Relaxed surfaces of Cu2ZnSnSe4 (I-4)

Miller indices refer to the conventional cell with roughly a = 5.7 Å, c = 11.3 Å. A slab's termination, or an adsorbate's site, needn't be the most stable one. Unless it was free, the lattice is the bulk crystal's, which may come from another functional.

A (101) slab (6 Cu, 12 Se, 3 Sn and 3 Zn atoms), relaxed in r2SCAN+rVV10 with the first 10 atoms held:
24
Lattice="5.6715 0 0 -2.8357 6.3332 0 0 0 28.9738" pbc="T T F"
Se 1.472 5.702 11.691
Cu 2.836 3.794 12.211
Se 1.517 1.866 12.771
Cu 0 6.325 13.479
Se -1.472 4.521 14.05
Sn 0 2.524 14.747
Se 4.155 0.548 15.403
Zn 2.836 5.056 16.015
Se 1.472 3.162 16.763
Cu 2.836 1.254 17.282
Se 1.142 4.318 7.385
Cu 2.757 5.716 8.069
Cu 2.526 3.046 8.746
Se 1.448 0.799 8.958
Sn 0.068 5.069 9.621
Se 4.198 3.104 10.343
Zn 0.032 1.227 10.956
Se -1.337 5.66 17.829
Cu 0.089 3.878 18.618
Se 4.302 1.987 19.021
Sn 2.844 6.275 19.877
Zn 2.463 2.345 20.505
Se 1.28 4.409 20.599
Se 1.455 0.641 21.773

A (112) slab (8 Cu, 16 Se, 4 Sn and 4 Zn atoms), relaxed in r2SCAN+rVV10 with the first 16 atoms held:
32
Lattice="6.9391 0 0 0 8.0207 0 0 0 24.9758" pbc="T T F"
Se 4.727 3.978 10.417
Se 1.12 6.123 10.413
Se 1.083 1.897 10.465
Se 4.603 0.032 10.594
Cu 2.304 0 11.29
Cu 5.773 2.005 11.29
Sn 2.304 4.01 11.29
Zn 5.773 6.015 11.29
Se 5.741 2.113 13.686
Se 5.704 5.908 13.738
Se 2.41 7.989 13.69
Se 2.285 4.042 13.866
Sn 6.925 0 14.563
Zn 3.455 2.005 14.563
Cu 6.925 4.01 14.563
Cu 3.455 6.015 14.563
Se 3.429 2.134 7.136
Se 0.07 8.006 7.149
Se 3.373 5.929 7.164
Se 6.883 4.081 7.321
Sn 4.582 0.008 7.975
Zn 1.103 2.07 7.958
Cu 4.633 4.063 7.97
Cu 1.113 5.996 7.977
Se 3.468 1.884 17.005
Se 6.843 3.87 16.995
Se 3.494 5.862 16.99
Cu 1.169 1.946 17.206
Zn 1.163 5.836 17.214
Cu 4.584 7.884 17.189
Se 6.922 7.937 17.194
Sn 4.563 3.865 18.442

A (102) slab (12 Cu, 24 Se, 6 Sn and 6 Zn atoms), relaxed in r2SCAN+rVV10 with the first 16 atoms held:
48
Lattice="5.6715 0 0 0 16.0291 0 0 0 24.4877" pbc="T T F"
Se 4.352 5.996 11.147
Se 4.2 2.102 11.197
Cu 0 3.995 11.226
Cu 0 8.002 11.226
Zn 0 12.01 11.226
Se 4.155 13.935 11.223
Sn 0 16.017 11.226
Se 4.307 9.977 11.337
Zn 2.836 1.988 13.23
Se 1.319 3.913 13.227
Sn 2.836 5.996 13.23
Se 1.364 8.11 13.201
Cu 2.836 10.003 13.23
Se 1.517 12.004 13.151
Cu 2.836 14.01 13.23
Se 1.472 15.985 13.34
Sn 0.199 3.952 6.943
Se 4.141 5.984 7.11
Se 4.315 9.989 7.13
Se 4.212 13.997 7.067
Se 4.103 1.99 7.19
Zn 5.234 15.998 7.695
Cu 5.234 7.915 7.775
Cu 5.21 12.047 7.776
Zn 2.89 5.872 9.144
Cu 2.981 14.027 9.065
Se 1.541 16.009 9.148
Cu 2.833 2.055 9.196
Sn 2.844 10 9.18
Se 1.4 12.171 9.213
Se 1.419 3.951 9.345
Se 1.367 7.875 9.262
Se 4.28 14.182 15.148
Se 4.306 1.995 15.152
Se 4.181 9.852 15.206
Sn 5.636 11.974 15.229
Cu 0.069 0.107 15.294
Cu 0.031 3.913 15.262
Se 4.323 5.926 15.355
Zn 0.141 7.955 15.375
Cu 2.384 5.938 16.72
Cu 2.385 10.008 16.687
Zn 2.429 14.137 16.675
Se 1.272 0.034 17.339
Se 1.28 3.987 17.259
Se 1.504 7.986 17.31
Se 1.411 12.048 17.331
Sn 3.029 2.043 17.518

A (111) slab (12 Cu, 24 Se, 6 Sn and 6 Zn atoms), relaxed in r2SCAN+rVV10 with the first 19 atoms held:
48
Lattice="8.0207 0 0 -4.0103 12.0147 0 0 0 25.231" pbc="T T F"
Cu 0 6.677 10.53
Sn 4.01 6.677 10.53
Se 4.042 2.094 10.92
Se -0.032 2.022 11.124
Zn 2.005 3.338 11.475
Cu 6.015 3.338 11.475
Se -2.113 10.637 11.899
Se 2.113 10.615 11.959
Cu 0 0 12.42
Sn 4.01 0 12.42
Se 0.032 7.432 12.81
Se 3.978 7.36 13.014
Zn -2.005 8.676 13.366
Cu 2.005 8.676 13.366
Se 2.113 3.939 13.849
Se 5.908 3.96 13.789
Sn 0 5.338 14.311
Cu 4.01 5.338 14.311
Se 0.032 0.756 14.701
Se 3.908 3.18 7.124
Se -0.033 3.221 7.174
Zn 5.875 3.949 8.076
Cu 1.985 3.985 8.094
Se 1.881 11.887 8.139
Se -1.864 11.83 8.176
Cu 3.984 1.309 8.563
Sn 0.028 1.126 8.656
Se 4.034 8.72 9.031
Se -0.049 8.604 9.2
Cu -1.954 9.91 9.585
Zn 1.921 9.902 9.562
Se 1.882 5.295 10.021
Se 6.127 5.274 10.089
Se 3.967 0.752 14.898
Cu 1.95 2.037 15.328
Zn 6.066 2.036 15.339
Cu 0.05 10.53 15.573
Se -1.95 9.341 15.717
Se 2.077 9.397 15.685
Cu -1.971 7.158 16.511
Zn 2.133 7.197 16.52
Se 4.097 5.9 16.651
Sn 4.097 10.969 16.7
Se 0.05 5.963 16.844
Cu 0.105 3.633 17.411
Se 2.026 2.356 17.653
Se 6.112 2.46 17.691
Sn 4.001 3.881 18.494

A (110) slab (6 Cu, 12 Se, 3 Sn and 3 Zn atoms), relaxed in r2SCAN+rVV10 with the first 8 atoms held:
24
Lattice="6.9391 0 0 -2.3036 6.5455 0 0 0 24.4456" pbc="T T F"
Cu 0 0 11.182
Se -0.106 2.4 11.214
Sn 2.318 3.273 11.182
Se 2.337 5.849 11.15
Se -1.12 5.668 13.079
Zn 3.47 0 13.187
Cu -1.152 3.273 13.187
Se 3.539 2.447 13.295
Se -0.103 2.549 7.051
Se 2.044 5.753 7.112
Sn 4.54 6.461 7.066
Cu 1.908 3.523 7.751
Se 3.486 2.356 9.078
Zn -1.124 3.248 9.121
Cu 1.103 6.466 9.16
Se -1.157 5.707 9.278
Se 0.11 2.59 15.117
Sn -0.005 0.027 15.203
Se 2.24 5.597 15.18
Cu 2.495 3.161 15.397
Cu 3.154 0.275 16.614
Zn 5.366 3.387 16.653
Se -1.134 5.708 17.273
Se 3.414 2.42 17.424

A (125) slab (14 Cu, 28 Se, 7 Sn and 7 Zn atoms), relaxed in r2SCAN+rVV10 with the first 20 atoms held:
56
Lattice="10.6057 0 0 3.0236 10.1656 0 0 0 25.9136" pbc="T T F"
Cu 10.597 1.575 10.941
Se 8.387 0.638 11.048
Zn 2.261 4.85 11.364
Se 10.642 3.867 11.661
Sn 4.531 8.126 11.786
Se 12.74 7.209 12.016
Cu 3.777 1.235 12.208
Se 1.519 0.457 12.42
Cu 6.047 4.51 12.631
Se 3.838 3.573 12.737
Zn 8.317 7.786 13.053
Se 6.092 6.802 13.35
Sn 7.564 0.895 13.476
Se 8.191 10.144 13.705
Cu 9.834 4.17 13.898
Se 7.575 3.392 14.109
Cu 12.104 7.446 14.32
Se 9.894 6.508 14.427
Zn 0.744 0.555 14.743
Se 12.149 9.737 15.04
Se 7.811 1.099 7.37
Se 9.751 4.911 7.649
Cu 9.498 2.533 7.82
Sn 3.258 2.378 7.887
Se 11.954 8.517 8.042
Cu 11.691 6.149 8.248
Zn 3.467 9.324 8.586
Se 0.836 1.495 8.689
Se 2.943 4.879 9.011
Se 5.355 7.956 9.305
Zn 6.872 1.768 9.46
Cu 5.106 5.606 9.451
Se 4.542 1.166 9.923
Cu 7.397 9.015 9.852
Sn 9.064 5.193 10.066
Se 6.703 4.171 10.313
Cu 11.51 8.447 10.351
Se 9.141 7.709 10.717
Sn 3.124 3.799 15.208
Se 11.283 2.936 15.323
Se 3.134 6.349 15.694
Cu 5.409 7.184 15.668
Cu 4.496 0.218 16.073
Se 5.245 9.514 16.239
Zn 6.877 3.448 16.507
Se 4.581 2.521 16.818
Sn 9.002 6.818 16.869
Se 6.68 5.834 17.144
Cu 10.206 3.229 17.39
Cu 11.359 10.006 17.353
Se 9.056 9.267 17.521
Zn 12.454 6.766 17.654
Se 8.267 2.152 17.986
Sn 0.632 0.513 18.165
Se 10.6 5.414 18.336
Se 12.68 8.738 18.93

A (213) slab (10 Cu, 20 Se, 5 Sn and 5 Zn atoms), relaxed in r2SCAN+rVV10 with the first 16 atoms held:
40
Lattice="6.9391 0 0 2.3177 12.4682 0 0 0 24.5789" pbc="T T F"
Se 3.437 9.15 10.304
Sn 4.621 6.88 10.597
Se 6.92 10.964 10.985
Zn 8.091 8.815 11.123
Se 1.083 0.329 11.351
Cu 4.621 10.75 11.649
Se 4.727 2.35 11.851
Cu 5.773 0.217 12.176
Se 1.12 4.421 12.41
Sn 2.304 2.152 12.702
Se 4.603 6.235 13.091
Zn 5.773 4.086 13.228
Se 8.022 8.069 13.456
Cu 2.304 6.021 13.755
Se 4.727 10.089 13.957
Cu 5.773 7.956 14.281
Se 5.806 10.165 6.894
Se 2.467 11.935 7.629
Se 3.482 1.542 8.218
Cu 6.435 8.519 8.267
Cu 3.923 10.211 8.287
Sn 7.005 11.786 8.491
Se 6.938 3.305 8.847
Zn 1.164 1.23 8.99
Se 3.493 5.16 9.124
Cu 4.711 3.125 9.536
Se 7.095 7.007 9.803
Cu 1.347 4.772 10.029
Se 8.114 12.156 14.541
Sn 2.296 9.843 14.901
Zn 5.776 11.978 14.861
Cu 6.956 1.533 15.316
Se 2.342 1.566 15.287
Se 5.812 3.511 15.592
Cu 3.517 3.543 15.808
Se 2.279 5.451 16.106
Se 5.9 7.551 16.656
Zn 3.573 7.342 16.794
Se 2.364 9.334 17.314
Sn 6.859 5.232 17.433

A (215) slab (14 Cu, 28 Se, 7 Sn and 7 Zn atoms), relaxed in r2SCAN+rVV10 with the first 22 atoms held:
56
Lattice="10.6057 0 0 -3.0236 10.1656 0 0 0 25.9407" pbc="T T F"
Cu 0.754 8.93 10.776
Se 5.257 4.775 11.105
Cu 3.024 5.655 11.198
Se 7.6 1.591 11.369
Zn 5.294 2.38 11.62
Se 6.913 8.297 11.8
Sn 4.54 9.27 12.043
Se 8.987 5.022 12.208
Cu 6.81 5.995 12.465
Se 0.708 1.84 12.794
Cu 9.08 2.72 12.888
Se 0.027 8.821 13.058
Zn -2.279 9.61 13.31
Se 2.363 5.361 13.489
Sn -0.009 6.335 13.732
Se 4.437 2.087 13.898
Cu 2.261 3.06 14.155
Se 3.741 9.071 14.484
Cu 1.507 9.95 14.577
Se 6.084 5.886 14.748
Zn 3.777 6.675 14.999
Se 8.42 2.426 15.179
Se 4.703 3.799 6.889
Se 6.749 0.574 7.513
Se 6.161 7.518 7.956
Cu 4.918 1.874 8.216
Cu 2.96 4.154 8.236
Se 8.431 4.04 8.435
Sn 6.106 5.047 8.639
Zn 4.181 8.721 8.566
Se -0.136 0.775 8.73
Cu 8.24 1.653 8.975
Se -0.744 7.859 9.296
Cu 7.66 8.668 9.485
Se 1.403 4.559 9.806
Zn -0.967 5.577 9.842
Se 3.843 1.077 10.136
Sn 1.386 2.01 10.302
Se 2.927 7.958 10.526
Sn 6.048 3.418 15.421
Se 7.544 9.384 15.605
Cu 8.33 0.021 16.014
Zn -0.538 3.825 16.183
Se -0.862 6.189 16.211
Cu 7.371 7.106 16.44
Se 1.567 2.826 16.485
Se 0.678 9.71 16.85
Cu 1.028 7.417 16.912
Cu 3.366 4.037 17.316
Se 3.055 6.38 17.352
Sn 1.227 0.364 17.674
Zn 5.487 0.786 17.697
Se 5.461 3.19 17.904
Sn 5.147 7.881 17.868
Se 7.692 0.163 18.365
Se 7.147 6.865 18.823
